Relaxed surfaces of MoAlSi (P3212)

Miller indices refer to the conventional cell with roughly a = 4.7 Å, c = 6.5 Å. A slab's termination, or an adsorbate's site, needn't be the most stable one. Unless it was free, the lattice is the bulk crystal's, which may come from another functional.

A (0001) slab (6 Al, 6 Mo and 6 Si atoms), relaxed in r2SCAN:
18
Lattice="4.7289 0 0 -2.3644 4.0953 0 0 0 25.5496" pbc="T T F"
Al 0.001 4.032 7.239
Mo -0.038 1.278 7.347
Si 2.385 2.693 7.293
Si 3.482 0.715 9.468
Al 1.16 2.038 9.463
Mo -1.243 3.433 9.52
Si 1.221 0.711 11.68
Al -1.169 2.04 11.692
Mo 1.235 3.434 11.668
Mo 0.008 1.309 13.882
Si 2.359 2.683 13.87
Al 0.014 4.088 13.857
Mo -1.23 3.455 16.029
Si 3.486 0.722 16.082
Al 1.18 2.072 16.087
Mo 1.239 3.489 18.202
Si 1.224 0.683 18.256
Al -1.127 2.078 18.311

A (10-10) slab (9 Al, 9 Mo and 9 Si atoms), relaxed in r2SCAN with the first 9 atoms held:
27
Lattice="4.7289 0 0 0 6.5818 0 0 0 26.1373" pbc="T T F"
Mo 0 0 11.385
Si 3.51 2.194 12
Si 1.219 4.388 12
Al 2.364 0 12.702
Mo 1.142 2.194 13.363
Mo 3.587 4.388 13.363
Si 0 0 14.111
Al 3.548 2.194 14.752
Al 1.181 4.388 14.752
Mo 2.364 0 7.617
Si 1.134 2.158 7.977
Si 3.595 4.424 7.977
Al 0 0 8.659
Mo 3.468 2.169 9.19
Mo 1.261 4.412 9.19
Si 2.364 0 10.125
Al 1.167 2.217 10.648
Al 3.562 4.365 10.648
Mo 2.364 0 15.473
Si 1.111 2.176 16.03
Si 3.617 4.406 16.03
Al 0 0 16.894
Mo 3.455 2.241 17.416
Mo 1.274 4.341 17.416
Si 2.364 0 18.104
Al 0.992 2.047 18.652
Al 3.737 4.535 18.652

A (11-21) slab (15 Al, 15 Mo and 15 Si atoms), relaxed in r2SCAN:
45
Lattice="8.1044 0 0 -3.9655 7.068 0 0 0 24.2247" pbc="T T F"
Al 4.113 4.523 7.239
Mo -2.534 6.936 7.548
Al 5.407 1.912 7.566
Si 2.664 2.246 7.561
Si -0.023 6.403 7.704
Al 0.126 2.193 7.791
Mo -1.472 4.282 7.795
Mo 1.612 4.518 8.038
Si 3.054 6.793 7.953
Al 2.795 0.699 9.604
Mo 4.148 3.059 9.602
Si -2.6 5.399 9.673
Mo 5.32 0.198 9.824
Si -1.437 2.565 9.871
Al -0.093 4.865 9.933
Si 1.601 2.959 10.138
Mo 0.254 0.596 10.155
Al 3.011 5.313 10.226
Si 4.152 1.483 11.797
Al 5.533 3.867 11.816
Mo -1.207 6.218 11.828
Al 6.628 0.905 12.112
Mo -0.084 3.282 12.112
Si 1.305 5.655 12.112
Al 1.642 1.399 12.409
Mo 3.026 3.74 12.397
Si 4.378 6.097 12.428
Al 0.172 6.975 13.999
Mo 5.512 2.263 14.07
Si -1.191 4.594 14.086
Al 1.301 4.049 14.292
Si -0.048 1.751 14.354
Mo 2.686 6.486 14.401
Si 2.993 2.124 14.551
Al 4.358 4.529 14.621
Mo -2.35 6.864 14.623
Mo 0.163 5.366 16.186
Si 5.407 0.669 16.271
Mo 1.467 2.561 16.43
Al -1.137 2.932 16.434
Si 2.607 4.863 16.521
Al -0.001 0.333 16.659
Mo 4.301 2.934 16.677
Si -2.332 5.172 16.664
Al 2.91 0.482 16.986

A (2-1-11) slab (15 Al, 15 Mo and 15 Si atoms), relaxed in r2SCAN:
45
Lattice="8.1044 0 0 3.9655 7.068 0 0 0 24.2987" pbc="T T F"
Al 2.704 4.093 7.408
Si 4.235 1.74 7.467
Al 7.871 4.446 7.548
Mo 9.488 6.473 7.521
Si 1.257 2.013 7.755
Mo 6.522 6.852 7.762
Al 6.752 1.603 7.972
Si 3.935 6.244 7.969
Mo 5.318 3.987 8.135
Mo 2.879 2.489 9.598
Si 9.537 4.841 9.563
Al 4.183 0.172 9.694
Al 1.125 0.563 9.908
Mo 7.799 2.983 9.877
Si 6.462 5.35 9.945
Al 3.972 4.763 10.225
Si 5.345 2.365 10.288
Mo 10.667 7.058 10.265
Si 2.856 0.897 11.814
Al 9.549 3.266 11.811
Mo 8.228 5.61 11.785
Si 7.82 1.408 12.149
Al 6.466 3.721 12.149
Mo 5.041 6.153 12.149
Al 5.353 0.809 12.487
Mo 3.956 3.108 12.513
Si 10.694 5.487 12.485
Mo 1.499 1.69 14.034
Si 8.196 4.035 14.011
Al 6.777 6.406 14.074
Mo 6.456 2.197 14.422
Si 5.047 4.521 14.354
Al 11.833 6.833 14.391
Al 2.573 3.975 14.605
Si 3.986 1.59 14.736
Mo 9.295 6.246 14.701
Mo 6.795 4.852 16.164
Si 1.538 0.094 16.329
Al 8.172 2.435 16.327
Si 6.538 0.36 16.544
Mo 3.707 5.204 16.536
Mo 2.586 2.432 16.778
Al 5.146 2.85 16.75
Si 9.285 4.697 16.832
Al 4.016 0.116 16.891

A (10-11) slab (9 Al, 9 Mo and 9 Si atoms), relaxed in r2SCAN with the first 11 atoms held:
27
Lattice="4.7289 0 0 2.3644 7.7518 0 0 0 25.0299" pbc="T T F"
Al 3.545 0.48 10.786
Si 5.875 5.659 10.767
Si 2.364 2.681 11.4
Mo 3.506 4.939 11.924
Si 3.583 7.522 11.926
Mo 4.729 1.958 12.563
Al 5.912 4.205 13.104
Mo 5.952 6.802 13.083
Al 2.364 1.262 13.682
Si 3.51 3.496 14.244
Al 3.545 6.068 14.263
Si 3.581 7.142 7.499
Si 4.755 4.866 8.11
Mo 5.946 7.1 8.419
Si 3.473 1.897 8.579
Mo 2.359 4.13 9.049
Mo 1.204 1.213 9.578
Al 3.532 6.357 9.768
Al 4.731 3.399 10.217
Si 4.744 0.56 14.907
Si 5.99 5.39 15.345
Mo 1.092 2.828 15.433
Mo 4.752 7.475 15.971
Mo 3.697 4.596 16.473
Al 3.417 1.991 16.646
Al 2.396 6.9 17.093
Al 6.08 4.434 17.68

A (11-20) slab (30 Al, 30 Mo and 30 Si atoms), relaxed in r2SCAN with the first 24 atoms held:
90
Lattice="6.5818 0 0 0 16.3813 0 0 0 26.4022" pbc="T T F"
Al 2.194 -0.001 12.019
Mo 2.194 2.777 12.019
Si 2.194 5.503 12.019
Al 2.194 8.189 12.019
Mo 2.194 10.968 12.019
Si 2.194 13.693 12.019
Mo 0 0.659 13.242
Al 4.388 2.048 13.202
Si 0 3.392 13.238
Mo 4.388 4.754 13.161
Al 0 6.144 13.2
Si 4.388 7.487 13.165
Mo 0 8.85 13.242
Al 4.388 10.239 13.202
Si 0 11.582 13.238
Mo 4.388 12.945 13.161
Al 0 14.334 13.2
Si 4.388 15.678 13.165
Si 2.194 1.407 14.383
Al 2.194 4.094 14.383
Mo 2.194 6.872 14.383
Si 2.194 9.598 14.383
Al 2.194 12.285 14.383
Mo 2.194 15.063 14.383
Al 2.483 0.296 7.359
Mo 2.12 2.858 7.424
Si 2.312 5.394 7.463
Al 4.424 2.019 8.37
Al 0.002 6.049 8.439
Si 4.303 7.261 8.38
Al 4.045 10.413 8.403
Al 0.099 14.166 8.424
Mo 4.396 4.69 8.529
Si 4.532 15.653 8.547
Mo 0.191 0.588 8.617
Si 6.57 3.309 8.556
Si 6.277 11.54 8.638
Mo 4.375 13.076 8.57
Mo 6.238 8.876 8.774
Al 2.131 12.285 9.505
Mo 2.136 6.885 9.624
Mo 2.192 15.144 9.61
Si 2.26 1.514 9.698
Al 2.172 4.108 9.693
Si 2.074 9.46 9.722
Mo 4.446 8.842 10.634
Mo 4.398 0.648 10.798
Al 0.01 2.024 10.838
Si 4.387 3.368 10.779
Al 4.35 6.121 10.82
Si 4.351 11.671 10.785
Mo 6.558 4.748 10.898
Si 0.007 7.406 10.932
Al 6.574 10.29 10.943
Mo 0.004 12.95 10.882
Al 4.383 14.354 10.876
Si 0.006 15.66 10.901
Mo 4.417 0.652 15.504
Si 4.383 3.311 15.469
Al 4.395 6.198 15.464
Mo 4.38 8.856 15.52
Al 0.005 10.257 15.528
Si 4.382 11.562 15.503
Al 0.039 2.027 15.581
Si 0.034 7.578 15.616
Mo 6.573 12.932 15.604
Al 4.379 14.308 15.56
Si 0.006 15.652 15.627
Mo 6.524 4.746 15.771
Al 2.219 0.013 16.708
Si 2.312 5.362 16.681
Si 2.13 13.8 16.704
Mo 2.253 2.788 16.776
Mo 2.197 11.049 16.792
Al 2.258 8.189 16.901
Mo 4.726 4.78 17.628
Si 4.689 7.447 17.768
Mo 0.014 8.977 17.829
Mo 4.202 12.877 17.783
Si 4.402 15.594 17.846
Mo 6.574 0.596 17.876
Si 6.439 11.554 17.854
Al 4.385 1.953 17.966
Si 0.083 3.168 18.02
Al 0.338 6.316 17.998
Al 4.289 10.072 17.977
Al 6.549 14.305 18.032
Si 2.079 1.298 18.939
Al 1.909 12.58 19.039
Mo 2.27 15.143 18.979

A (11-22) slab (18 Al, 18 Mo and 18 Si atoms), relaxed in r2SCAN:
54
Lattice="8.1044 0 0 0 8.1906 0 0 0 24.8868" pbc="T T F"
Al 2.817 1.991 7.311
Mo 2.791 4.744 7.378
Si 2.879 7.325 7.367
Al 0.454 0.284 7.524
Si 0.499 5.551 7.689
Mo 0.384 2.973 7.752
Al 6.091 1.958 7.862
Mo 6.204 4.733 8.11
Si 6.153 7.384 8.151
Mo 4.234 0.648 9.146
Si 4.253 3.373 9.089
Al 4.23 6.093 9.197
Si 1.773 1.448 9.577
Al 1.806 4.111 9.623
Mo 1.737 6.911 9.577
Mo 7.467 0.628 9.937
Si 7.462 3.367 9.982
Al 7.44 6.098 9.962
Al 5.612 2.023 11.104
Mo 5.582 4.734 11.122
Si 5.583 7.465 11.1
Al 3.164 0.024 11.445
Mo 3.179 2.793 11.48
Si 3.156 5.539 11.508
Al 0.723 2.042 11.84
Mo 0.721 4.754 11.878
Si 0.736 7.476 11.872
Mo 6.982 0.659 13.009
Si 6.967 3.381 13.015
Al 6.979 6.137 13.047
Si 4.546 1.444 13.379
Al 4.538 4.119 13.442
Mo 4.523 6.888 13.406
Mo 2.12 0.639 13.765
Si 2.119 3.37 13.787
Al 2.09 6.118 13.783
Al 0.262 2.003 14.925
Si 0.24 7.463 14.905
Mo 0.235 4.724 14.95
Al 5.896 0.015 15.264
Mo 5.966 2.816 15.309
Si 5.929 5.543 15.31
Al 3.472 1.997 15.689
Mo 3.469 4.744 15.74
Si 3.449 7.469 15.798
Si 1.55 3.289 16.736
Mo 1.498 0.638 16.777
Al 1.611 6.053 17.025
Mo 7.318 7.068 17.135
Si 7.203 1.456 17.198
Al 7.248 4.379 17.363
Mo 4.912 0.649 17.509
Si 4.823 3.23 17.52
Al 4.885 6.086 17.576

A (2-1-12) slab (18 Al, 18 Mo and 18 Si atoms), relaxed in r2SCAN:
54
Lattice="8.1044 0 0 0 8.1906 0 0 0 24.823" pbc="T T F"
Al 5.374 6.304 7.173
Al 0.528 8.135 7.371
Si 6.055 3.238 7.537
Mo 6.122 0.617 7.584
Mo 0.361 2.702 7.677
Si 0.295 5.264 7.691
Al 2.682 6.252 7.889
Mo 2.899 0.708 8.019
Si 2.789 3.298 8.031
Mo 4.584 4.768 9.175
Al 4.656 2.02 9.271
Mo 7.056 6.953 9.303
Si 4.514 7.487 9.279
Si 7.169 1.515 9.612
Al 7.123 4.147 9.596
Mo 1.541 4.755 9.833
Si 1.491 7.539 9.809
Al 1.499 2.065 9.915
Al 3.248 6.157 11.136
Mo 3.265 0.66 11.202
Si 3.262 3.404 11.186
Si 5.693 5.489 11.432
Al 5.772 8.177 11.423
Mo 5.743 2.779 11.48
Mo 0.14 0.678 11.745
Al 0.079 6.159 11.695
Si 0.152 3.398 11.763
Al 1.931 2.064 13.128
Mo 1.871 4.774 13.078
Si 1.858 7.493 13.06
Mo 4.372 6.875 13.343
Si 4.422 1.393 13.391
Al 4.343 4.081 13.4
Mo 6.85 4.756 13.621
Si 6.853 7.499 13.637
Al 6.867 2.062 13.687
Al 0.511 6.16 14.908
Mo 0.469 0.66 14.99
Si 0.52 3.444 15.014
Al 2.991 0.052 15.226
Si 2.946 5.61 15.211
Mo 3.059 2.858 15.52
Si 5.601 3.392 15.544
Mo 5.531 0.672 15.648
Al 5.459 6.116 15.552
Mo 7.216 4.804 16.804
Si 7.325 7.393 16.792
Al 7.433 2.156 16.934
Si 1.715 1.169 17.132
Mo 1.649 6.797 17.146
Mo 3.993 4.713 17.239
Si 4.06 7.333 17.286
Al 1.482 4.04 17.452
Al 4.741 2.209 17.65
